Relaxed crystal structures

LiAl(CO3)2 (R-3), relaxed in r2SCAN+U:
{"group": "R-3", "cell": {"a": 4.527, "c": 14.644}, "sites": [["Li", "3a", 0, 0, 0], ["Al", "3b", 0, 0, 0.5], ["C", "6c", 0, 0, 0.2417], ["O", "18f", 0.0299, 0.297, 0.2425]]}
